Relaxed point defects in Ba2NbIrO6 (P63mc)

Each is one defect in a periodic cell, named by the atoms that it adds and removes. Nearby atoms may have rearranged, and its site needn't be the most stable one. Unless it was free, the lattice is the bulk crystal's, which may come from another functional.

K in place of one Ba atom (Ba55Ir28KNb28O168, charge -1), relaxed in r2SCAN:
280
Lattice="-11.5628 -10.0137 0 -14.4535 5.0069 0 0 0 -18.9406" pbc="T T T"
Ba -11.566 -9.989 -18.903
O -13.01 -7.51 -18.92
O -10.12 -7.511 -18.917
Ba -20.236 -5.007 -18.893
Ba -14.435 -5.019 -18.902
O -11.564 -5.007 -18.918
Ba -8.697 -5.02 -18.903
Ba -17.347 -0.001 -18.893
Ba -11.565 0 -18.893
Ba -5.785 -0.002 -18.893
Nb -17.346 -6.675 -17.813
Nb -11.566 -6.676 -17.846
Nb -20.239 -1.668 -17.814
Nb -14.457 -1.67 -17.813
Nb -8.674 -1.671 -17.813
Nb -2.892 -1.669 -17.814
Nb -11.567 3.338 -17.814
O -11.567 -8.31 -16.638
O -21.713 -5.86 -16.646
O -18.766 -5.857 -16.647
O -15.933 -5.857 -16.645
O -12.982 -5.859 -16.639
O -10.152 -5.86 -16.637
O -7.201 -5.857 -16.647
O -20.237 -3.304 -16.646
O -14.458 -3.305 -16.646
O -8.675 -3.304 -16.646
O -15.875 -0.852 -16.646
O -13.041 -0.851 -16.646
O -10.09 -0.85 -16.647
O -7.257 -0.852 -16.645
O -4.31 -0.852 -16.648
O -1.477 -0.853 -16.646
O -18.821 -0.85 -16.646
O -17.346 1.7 -16.647
O -11.567 1.7 -16.646
O -5.786 1.703 -16.646
O -12.983 4.154 -16.648
Ba -14.443 -8.338 -16.415
Ba -11.567 -3.353 -16.415
Ba -23.142 -3.33 -16.415
Ba -17.347 -3.338 -16.411
Ba -5.784 -3.339 -16.411
Ba -14.456 1.669 -16.411
Ba -8.675 1.669 -16.41
Ir -20.24 -5.006 -15.491
Ir -14.459 -5.006 -15.49
Ir -8.674 -5.005 -15.49
Ir -17.347 0 -15.49
Ir -11.565 -0.002 -15.49
Ir -5.782 0.001 -15.49
Ir -0.002 -0.003 -15.491
Ba -11.565 -6.676 -14.257
O -12.946 -9.219 -14.183
Ba -17.346 -6.677 -14.24
O -20.238 -6.602 -14.186
O -14.459 -6.602 -14.185
O -8.673 -6.601 -14.185
O -24.636 -4.212 -14.186
O -21.619 -4.21 -14.183
O -18.857 -4.21 -14.186
O -15.84 -4.209 -14.179
O -13.077 -4.208 -14.185
O -10.054 -4.208 -14.183
O -7.291 -4.207 -14.182
Ba -20.238 -1.67 -14.241
Ba -14.454 -1.67 -14.241
Ba -8.675 -1.669 -14.24
Ba -2.893 -1.668 -14.241
O -17.347 -1.596 -14.185
O -11.565 -1.596 -14.185
O -5.784 -1.594 -14.185
O -18.728 0.797 -14.184
O -15.965 0.797 -14.186
O -12.945 0.797 -14.184
O -10.184 0.797 -14.186
O -7.164 0.797 -14.184
O -4.402 0.798 -14.185
Ba -11.564 3.339 -14.241
O -14.455 3.408 -14.182
Nb -20.237 -5.007 -12.872
Nb -14.454 -5.009 -12.872
Nb -8.674 -5.007 -12.872
Nb -17.345 -0.001 -12.872
Nb -11.564 -0.002 -12.872
Nb -5.781 0 -12.872
Nb 0 0 -12.873
Ba -14.452 -8.344 -11.896
Ba -23.129 -3.337 -11.896
Ba -17.346 -3.339 -11.896
Ba -11.564 -3.342 -11.896
Ba -5.782 -3.339 -11.896
Ba -14.454 1.668 -11.897
Ba -8.673 1.669 -11.897
O -11.562 -8.348 -11.811
O -21.679 -5.841 -11.81
O -18.793 -5.841 -11.813
O -15.899 -5.842 -11.81
O -13.01 -5.842 -11.812
O -10.116 -5.84 -11.81
O -7.228 -5.841 -11.814
O -20.236 -3.341 -11.811
O -14.454 -3.342 -11.811
O -8.672 -3.339 -11.811
O -18.788 -0.834 -11.811
O -15.901 -0.835 -11.814
O -13.006 -0.835 -11.811
O -10.118 -0.834 -11.812
O -7.224 -0.833 -11.81
O -4.337 -0.834 -11.813
O -1.443 -0.835 -11.812
O -17.344 1.666 -11.812
O -11.562 1.664 -11.811
O -5.781 1.666 -11.811
O -13.008 4.171 -11.814
Ir -17.347 -6.676 -10.636
Ir -11.564 -6.677 -10.636
Ir -20.236 -1.669 -10.637
Ir -14.455 -1.671 -10.637
Ir -8.672 -1.668 -10.636
Ir -2.89 -1.67 -10.638
Ir -11.563 3.336 -10.636
O -15.881 -7.524 -9.485
O -13.033 -7.525 -9.488
O -10.096 -7.524 -9.485
O -23.125 -4.983 -9.487
O -17.35 -4.982 -9.486
O -11.564 -4.981 -9.486
O -5.78 -4.98 -9.487
O -21.702 -2.517 -9.487
O -18.772 -2.515 -9.485
O -15.924 -2.516 -9.487
O -12.987 -2.516 -9.485
O -10.14 -2.515 -9.487
O -7.204 -2.514 -9.485
O -4.356 -2.515 -9.488
O -14.455 0.021 -9.487
O -8.673 0.026 -9.485
O -2.893 0.024 -9.487
O -15.877 2.487 -9.486
O -13.03 2.486 -9.487
O -10.097 2.489 -9.483
O -7.251 2.49 -9.485
Ba -20.238 -5.006 -9.422
Ba -14.454 -5.008 -9.424
Ba -8.673 -5.007 -9.424
Ba -17.345 -0.001 -9.423
Ba -11.563 -0.004 -9.422
Ba -5.78 0.001 -9.422
Ba 0 0 -9.425
Nb -14.453 -8.345 -8.338
Nb -23.127 -3.338 -8.338
Nb -17.349 -3.337 -8.34
Nb -11.563 -3.34 -8.337
Nb -5.778 -3.336 -8.34
Nb -14.454 1.664 -8.341
Nb -8.673 1.668 -8.338
O -13.038 -9.167 -7.184
O -20.236 -6.71 -7.177
O -14.456 -6.71 -7.184
O -8.669 -6.709 -7.184
O -24.541 -4.159 -7.183
O -21.709 -4.157 -7.178
O -18.763 -4.157 -7.177
O -15.936 -4.153 -7.185
O -12.981 -4.154 -7.183
O -10.144 -4.154 -7.184
O -7.189 -4.151 -7.185
O -17.344 -1.702 -7.177
O -11.562 -1.704 -7.177
O -5.782 -1.701 -7.178
O -18.817 0.85 -7.179
O -15.871 0.849 -7.178
O -13.035 0.849 -7.179
O -10.088 0.85 -7.176
O -7.255 0.851 -7.178
O -4.307 0.85 -7.177
O -14.453 3.294 -7.185
Ba -17.339 -6.679 -6.926
Ba -11.564 -6.677 -6.914
Ba -20.238 -1.673 -6.924
Ba -14.449 -1.671 -6.925
Ba -8.677 -1.674 -6.926
Ba -2.893 -1.666 -6.925
Ba -11.565 3.343 -6.926
Ir -20.237 -5.007 -6.019
Ir -14.46 -5.004 -6.023
Ir -8.665 -5.004 -6.023
Ir -17.344 -0.001 -6.02
Ir -11.563 -0.003 -6.019
Ir -5.781 0 -6.019
Ir -14.454 4.998 -6.024
Ba -17.329 -3.349 -4.754
Ba -5.801 -3.349 -4.754
Ba -14.454 1.689 -4.754
Ba -8.673 1.668 -4.761
O -11.563 -8.431 -4.737
Ba -14.427 -8.329 -4.745
O -21.617 -5.804 -4.715
O -18.857 -5.805 -4.715
O -15.824 -5.804 -4.712
O -13.084 -5.8 -4.734
O -10.044 -5.8 -4.738
O -7.304 -5.804 -4.709
O -20.236 -3.414 -4.715
O -14.449 -3.424 -4.711
Ba -11.565 -3.372 -4.745
O -8.678 -3.423 -4.711
Ba -23.156 -3.322 -4.745
O -18.724 -0.799 -4.716
O -15.965 -0.797 -4.714
O -12.943 -0.798 -4.715
O -10.184 -0.799 -4.713
O -7.163 -0.797 -4.717
O -4.403 -0.797 -4.713
O -1.375 -0.789 -4.712
O -17.345 1.593 -4.715
O -11.563 1.593 -4.717
O -5.781 1.593 -4.714
O -13.08 4.219 -4.71
Nb -11.566 -9.967 -3.382
Nb -20.239 -5.005 -3.4
Nb -14.415 -5.031 -3.382
Nb -8.715 -5.031 -3.381
Nb -17.346 -0.001 -3.4
Nb -11.566 -0.002 -3.401
Nb -5.782 -0.001 -3.401
Ba -17.336 -6.666 -2.437
K -11.567 -6.677 -2.427
Ba -20.248 -1.659 -2.437
Ba -14.459 -1.683 -2.437
Ba -8.67 -1.684 -2.436
Ba -2.879 -1.665 -2.437
Ba -11.58 3.342 -2.437
O -13.023 -9.19 -2.332
O -20.241 -6.672 -2.339
O -14.473 -6.68 -2.329
O -8.662 -6.68 -2.329
O -24.565 -4.184 -2.328
O -21.682 -4.173 -2.34
O -18.795 -4.174 -2.339
O -15.892 -4.179 -2.341
O -13.016 -4.158 -2.328
O -10.118 -4.158 -2.332
O -7.242 -4.18 -2.337
O -17.346 -1.667 -2.339
O -11.567 -1.667 -2.339
O -5.784 -1.667 -2.339
O -18.792 0.832 -2.341
O -15.905 0.834 -2.338
O -13.009 0.833 -2.341
O -10.122 0.831 -2.339
O -7.226 0.834 -2.341
O -4.341 0.832 -2.338
O -14.457 3.351 -2.339
Ir -14.457 -8.345 -1.161
Ir -23.129 -3.338 -1.16
Ir -17.345 -3.339 -1.166
Ir -11.566 -3.338 -1.16
Ir -5.786 -3.34 -1.166
Ir -14.456 1.671 -1.166
Ir -8.675 1.669 -1.167
O -18.77 -7.497 -0.014
O -15.927 -7.499 -0.009
O -23.124 -5.036 -0.011
O -17.345 -5.032 -0.013
O -21.657 -2.492 -0.012
O -18.813 -2.49 -0.012
O -15.878 -2.492 -0.013
O -13.033 -2.487 -0.009
O -10.097 -2.486 -0.012
O -7.251 -2.493 -0.011
O -4.315 -2.492 -0.015
O -20.238 -0.026 -0.013
O -14.457 -0.027 -0.014
O -8.672 -0.025 -0.014
O -2.895 -0.029 -0.011
O -15.922 2.516 -0.012
O -12.989 2.517 -0.014
O -10.141 2.514 -0.012

K in place of one Ba atom (Ba55Ir28KNb28O168, atomic moments summing to 1 μB), relaxed in r2SCAN:
280
Lattice="-11.5628 -10.0137 0 -14.4535 5.0069 0 0 0 -18.9406" pbc="T T T"
Ba -11.566 -9.988 -18.903
O -13.014 -7.509 -18.923
O -10.12 -7.51 -18.918
Ba -20.239 -5.005 -18.895
Ba -14.438 -5.017 -18.901
O -11.567 -5.004 -18.921
Ba -8.698 -5.019 -18.903
Ba -17.348 0 -18.896
Ba -11.568 0.001 -18.895
Ba -5.786 0.001 -18.895
Nb -17.348 -6.673 -17.812
Nb -11.567 -6.675 -17.847
Nb -20.24 -1.667 -17.813
Nb -14.458 -1.668 -17.813
Nb -8.676 -1.67 -17.812
Nb -2.893 -1.667 -17.814
Nb -11.568 3.34 -17.813
O -11.569 -8.307 -16.641
O -21.713 -5.857 -16.648
O -18.767 -5.855 -16.648
O -15.933 -5.856 -16.647
O -12.982 -5.858 -16.642
O -10.154 -5.858 -16.64
O -7.204 -5.856 -16.649
O -20.239 -3.303 -16.648
O -14.459 -3.303 -16.648
O -8.678 -3.305 -16.648
O -7.26 -0.85 -16.646
O -4.312 -0.851 -16.65
O -18.823 -0.848 -16.648
O -15.877 -0.85 -16.649
O -13.043 -0.848 -16.647
O -10.092 -0.848 -16.649
O -1.479 -0.849 -16.648
O -17.349 1.702 -16.649
O -11.569 1.702 -16.648
O -5.787 1.704 -16.648
O -12.985 4.157 -16.65
Ba -14.446 -8.337 -16.413
Ba -23.142 -3.33 -16.414
Ba -17.347 -3.337 -16.41
Ba -11.568 -3.349 -16.412
Ba -5.787 -3.338 -16.41
Ba -14.457 1.672 -16.411
Ba -8.676 1.671 -16.409
Ir -20.241 -5.004 -15.492
Ir -14.459 -5.005 -15.491
Ir -8.677 -5.005 -15.492
Ir -17.349 0.002 -15.492
Ir -11.567 0 -15.491
Ir -5.785 0.002 -15.492
Ir -0.005 0.001 -15.493
Ba -11.567 -6.674 -14.254
O -12.946 -9.216 -14.183
Ba -17.346 -6.674 -14.239
O -20.239 -6.597 -14.186
O -14.458 -6.598 -14.186
O -8.675 -6.597 -14.186
O -24.641 -4.21 -14.188
O -21.618 -4.208 -14.182
O -18.86 -4.209 -14.186
O -15.838 -4.208 -14.18
O -13.079 -4.208 -14.186
O -10.055 -4.208 -14.183
O -7.296 -4.208 -14.185
Ba -20.241 -1.668 -14.24
Ba -14.455 -1.669 -14.24
Ba -8.678 -1.668 -14.239
Ba -2.894 -1.664 -14.24
O -17.348 -1.59 -14.186
O -11.567 -1.591 -14.185
O -5.786 -1.59 -14.186
O -18.727 0.799 -14.183
O -15.969 0.798 -14.187
O -12.945 0.799 -14.183
O -10.188 0.798 -14.186
O -7.164 0.798 -14.183
O -4.406 0.798 -14.186
Ba -11.566 3.342 -14.24
O -14.457 3.415 -14.185
Nb -11.565 -10.011 -12.87
Nb -20.238 -5.005 -12.869
Nb -14.455 -5.007 -12.869
Nb -8.677 -5.006 -12.869
Nb -17.347 0.002 -12.87
Nb -11.565 0.001 -12.869
Nb -5.783 0.002 -12.869
Ba -14.453 -8.342 -11.896
Ba -23.13 -3.335 -11.896
Ba -17.346 -3.338 -11.895
Ba -11.566 -3.339 -11.895
Ba -5.784 -3.337 -11.895
Ba -14.454 1.671 -11.896
Ba -8.674 1.671 -11.895
O -11.563 -8.345 -11.807
O -21.68 -5.839 -11.807
O -18.793 -5.84 -11.81
O -15.899 -5.84 -11.807
O -13.011 -5.84 -11.81
O -10.117 -5.839 -11.806
O -7.229 -5.839 -11.811
O -20.236 -3.338 -11.807
O -14.455 -3.339 -11.808
O -8.673 -3.338 -11.808
O -18.789 -0.832 -11.808
O -15.901 -0.833 -11.811
O -13.008 -0.833 -11.807
O -10.119 -0.833 -11.81
O -7.226 -0.832 -11.807
O -4.338 -0.832 -11.81
O -1.444 -0.832 -11.809
O -17.344 1.669 -11.809
O -11.563 1.668 -11.807
O -5.782 1.669 -11.807
O -13.009 4.174 -11.811
Ir -17.347 -6.674 -10.633
Ir -11.565 -6.674 -10.633
Ir -20.237 -1.667 -10.634
Ir -14.456 -1.669 -10.634
Ir -8.674 -1.667 -10.633
Ir -2.892 -1.667 -10.634
Ir -11.564 3.339 -10.633
O -15.882 -7.522 -9.482
O -13.033 -7.523 -9.484
O -10.098 -7.521 -9.482
O -23.127 -4.98 -9.484
O -17.35 -4.981 -9.483
O -11.565 -4.981 -9.483
O -5.782 -4.98 -9.485
O -21.704 -2.515 -9.484
O -18.774 -2.513 -9.482
O -15.925 -2.514 -9.484
O -12.99 -2.514 -9.482
O -10.142 -2.514 -9.484
O -7.207 -2.512 -9.482
O -4.358 -2.513 -9.485
O -14.456 0.023 -9.484
O -8.674 0.026 -9.482
O -2.894 0.025 -9.484
O -15.88 2.49 -9.483
O -13.031 2.49 -9.484
O -10.099 2.492 -9.48
O -7.252 2.492 -9.482
Ba -11.564 -10.011 -9.418
Ba -20.239 -5.004 -9.419
Ba -14.455 -5.006 -9.419
Ba -8.675 -5.006 -9.418
Ba -17.346 0.001 -9.419
Ba -11.564 -0.002 -9.419
Ba -5.782 0.002 -9.418
Nb -14.454 -8.343 -8.334
Nb -23.128 -3.336 -8.334
Nb -17.349 -3.336 -8.337
Nb -11.564 -3.339 -8.334
Nb -5.78 -3.335 -8.338
Nb -14.455 1.667 -8.338
Nb -8.674 1.67 -8.337
O -13.039 -9.166 -7.18
O -20.236 -6.709 -7.173
O -14.457 -6.707 -7.179
O -8.67 -6.707 -7.179
O -24.543 -4.157 -7.178
O -21.71 -4.155 -7.175
O -18.764 -4.155 -7.174
O -15.936 -4.152 -7.18
O -12.982 -4.153 -7.178
O -10.145 -4.154 -7.179
O -7.191 -4.15 -7.18
O -17.345 -1.701 -7.174
O -11.564 -1.702 -7.173
O -5.784 -1.7 -7.174
O -18.818 0.851 -7.176
O -15.872 0.851 -7.175
O -13.035 0.85 -7.176
O -10.089 0.852 -7.173
O -7.256 0.851 -7.174
O -4.308 0.852 -7.173
O -14.455 3.297 -7.18
Ba -17.339 -6.677 -6.924
Ba -11.564 -6.676 -6.913
Ba -20.24 -1.672 -6.923
Ba -14.45 -1.669 -6.922
Ba -8.679 -1.673 -6.925
Ba -2.894 -1.664 -6.922
Ba -11.567 3.346 -6.924
Ir -20.238 -5.005 -6.017
Ir -14.46 -5.003 -6.02
Ir -8.667 -5.003 -6.02
Ir -17.345 0 -6.018
Ir -11.564 -0.001 -6.017
Ir -5.781 0.001 -6.017
Ir -14.455 5.001 -6.02
Ba -17.328 -3.349 -4.753
Ba -5.801 -3.349 -4.754
Ba -14.454 1.69 -4.754
Ba -8.674 1.669 -4.76
O -11.564 -8.429 -4.734
Ba -14.427 -8.328 -4.744
O -21.616 -5.803 -4.712
O -18.858 -5.803 -4.712
O -15.822 -5.803 -4.708
O -13.085 -5.798 -4.732
O -10.044 -5.799 -4.734
O -7.307 -5.802 -4.706
O -20.236 -3.415 -4.712
O -14.448 -3.425 -4.708
Ba -11.564 -3.372 -4.744
O -8.678 -3.424 -4.708
Ba -23.156 -3.321 -4.744
O -18.724 -0.798 -4.714
O -15.967 -0.795 -4.712
O -12.942 -0.797 -4.712
O -10.186 -0.797 -4.711
O -7.161 -0.797 -4.713
O -4.404 -0.795 -4.711
O -1.374 -0.786 -4.708
O -17.346 1.592 -4.714
O -11.563 1.592 -4.714
O -5.781 1.592 -4.712
O -13.083 4.223 -4.707
Nb -11.566 -9.964 -3.379
Nb -20.24 -5.004 -3.397
Nb -14.415 -5.03 -3.378
Nb -8.717 -5.03 -3.378
Nb -17.347 0 -3.398
Nb -11.566 -0.002 -3.397
Nb -5.782 0.001 -3.397
Ba -17.336 -6.666 -2.437
K -11.566 -6.676 -2.43
Ba -20.248 -1.661 -2.439
Ba -14.458 -1.681 -2.439
Ba -8.672 -1.684 -2.438
Ba -2.88 -1.664 -2.44
Ba -11.579 3.344 -2.438
O -13.022 -9.188 -2.328
O -20.24 -6.673 -2.336
O -14.471 -6.68 -2.324
O -8.663 -6.68 -2.325
O -24.564 -4.179 -2.325
O -21.683 -4.171 -2.338
O -18.794 -4.173 -2.336
O -15.891 -4.178 -2.338
O -13.013 -4.158 -2.324
O -10.119 -4.158 -2.329
O -7.241 -4.178 -2.334
O -17.345 -1.667 -2.337
O -11.567 -1.669 -2.335
O -5.785 -1.668 -2.336
O -18.793 0.833 -2.339
O -15.903 0.837 -2.337
O -13.01 0.836 -2.339
O -10.121 0.832 -2.336
O -7.227 0.835 -2.339
O -4.338 0.835 -2.335
O -14.457 3.352 -2.336
Ir -14.457 -8.344 -1.159
Ir -23.129 -3.337 -1.16
Ir -17.345 -3.339 -1.165
Ir -11.566 -3.338 -1.159
Ir -5.787 -3.339 -1.165
Ir -14.457 1.673 -1.165
Ir -8.675 1.669 -1.165
O -18.773 -7.496 -0.016
O -15.927 -7.498 -0.009
O -23.127 -5.031 -0.012
O -17.346 -5.03 -0.014
O -21.661 -2.491 -0.014
O -18.815 -2.489 -0.013
O -15.88 -2.491 -0.015
O -13.034 -2.487 -0.01
O -10.101 -2.488 -0.014
O -7.253 -2.492 -0.012
O -4.318 -2.491 -0.017
O -20.24 -0.023 -0.015
O -14.458 -0.023 -0.015
O -8.675 -0.023 -0.014
O -2.896 -0.024 -0.014
O -15.924 2.518 -0.014
O -12.991 2.519 -0.016
O -10.143 2.516 -0.013
